Relaxed structures: Pm-3m HfRu(111) on P63/mmc Os(0001)

1 cell of HfRu(111) on 3 of Os(0001), with [1-10] along [1-100]; the film is strained by +3.8% and +3.8% in the plane and −2.7% along its normal. The learned potential PET-MAD placed the film on the substrate, for up to three pairs of terminations. DFT then relaxed up to 6 Å on each side of the interface, with the rest of the substrate held and the rest of the film rigid, and the same atoms of each slab alone.

The interface (7 Hf, 18 Os and 7 Ru atoms), relaxed in r2SCAN+rVV10:
32
Lattice="0 4.7258 0 -4.0927 -2.3629 0 0 0 38.4" pbc="T T F"
Os -4.089 -0.785 7.127
Os -1.361 -0.785 7.127
Os -2.725 1.578 7.127
Os -2.725 -1.574 9.214
Os -4.09 0.789 9.214
Os -1.361 0.789 9.214
Os -4.092 -0.787 11.395
Os -1.364 -0.787 11.395
Os -2.728 1.576 11.395
Os -4.092 0.788 13.585
Os -1.366 0.784 13.579
Os -2.728 3.148 13.584
Os -1.37 -0.784 15.732
Os -2.715 1.574 15.732
Os -0.015 1.568 15.709
Os -2.785 -1.589 17.836
Os -4.076 0.763 17.79
Os -1.37 0.787 17.881
Ru -1.32 3.264 19.903
Hf -2.738 0.915 20.45
Ru -0.048 0.912 21.493
Hf -1.421 3.279 22.398
Ru -2.776 0.913 23.29
Hf -0.056 0.915 24.142
Ru -1.422 3.276 25.071
Hf -2.786 0.914 25.975
Ru -0.055 0.913 26.907
Hf -1.42 3.275 27.819
Ru -2.782 0.912 28.717
Hf -0.054 0.913 29.674
Ru -1.415 3.273 30.397
Hf -2.783 0.914 31.26

The strained slab of Pm-3m HfRu(111) alone (7 Hf and 7 Ru atoms), relaxed in r2SCAN+rVV10:
14
Lattice="0 4.7258 0 -4.0927 -2.3629 0 0 0 25.6" pbc="T T F"
Ru -1.43 3.233 7.139
Hf -2.793 0.888 7.805
Ru -0.068 0.879 8.706
Hf -1.429 3.249 9.569
Ru -2.792 0.886 10.493
Hf -0.064 0.887 11.373
Ru -1.428 3.252 12.295
Hf -2.792 0.889 13.199
Ru -0.06 0.888 14.13
Hf -1.425 3.25 15.042
Ru -2.788 0.887 15.941
Hf -0.059 0.888 16.897
Ru -1.42 3.248 17.621
Hf -2.789 0.89 18.484

The interface (7 Hf, 18 Os and 7 Ru atoms), relaxed in r2SCAN+rVV10:
32
Lattice="0 4.7258 0 -4.0927 -2.3629 0 0 0 38.4" pbc="T T F"
Os -4.089 -0.785 7.173
Os -1.361 -0.785 7.173
Os -2.725 1.578 7.173
Os -2.725 -1.574 9.26
Os -4.09 0.789 9.26
Os -1.361 0.789 9.26
Os -4.092 -0.787 11.44
Os -1.364 -0.787 11.44
Os -2.728 1.576 11.44
Os -2.726 -1.574 13.626
Os -1.367 0.783 13.628
Os -0.003 3.152 13.629
Os -2.727 1.577 15.757
Os 0 1.572 15.756
Os -1.364 3.936 15.791
Os -4.016 0.757 17.878
Os -1.378 0.866 17.878
Os -2.793 3.099 17.881
Hf -1.357 3.939 19.92
Ru -2.721 1.571 20.552
Hf -4.09 -0.789 21.459
Ru -1.361 3.937 22.486
Hf -2.727 1.575 23.311
Ru -4.09 -0.788 24.198
Hf -1.361 -0.786 25.117
Ru -2.725 1.577 26.021
Hf -4.09 -0.787 26.977
Ru -1.359 3.939 27.838
Hf -2.725 1.573 28.77
Ru -4.086 -0.788 29.621
Hf -1.359 3.934 30.529
Ru -2.724 1.57 31.205

The strained slab of Pm-3m HfRu(111) alone (7 Hf and 7 Ru atoms), relaxed in r2SCAN+rVV10:
14
Lattice="0 4.7258 0 -4.0927 -2.3629 0 0 0 25.6" pbc="T T F"
Hf -1.366 -0.779 7.144
Ru -2.728 1.588 7.992
Hf -0.003 1.583 8.736
Ru -1.368 -0.781 9.672
Hf -2.732 1.583 10.592
Ru -0.005 1.581 11.495
Hf -1.368 -0.779 12.392
Ru -2.732 1.584 13.296
Hf -0.004 1.582 14.251
Ru -1.365 -0.78 15.113
Hf -2.731 1.58 16.044
Ru 0 1.581 16.896
Hf -1.366 -0.785 17.804
Ru -2.73 1.577 18.48
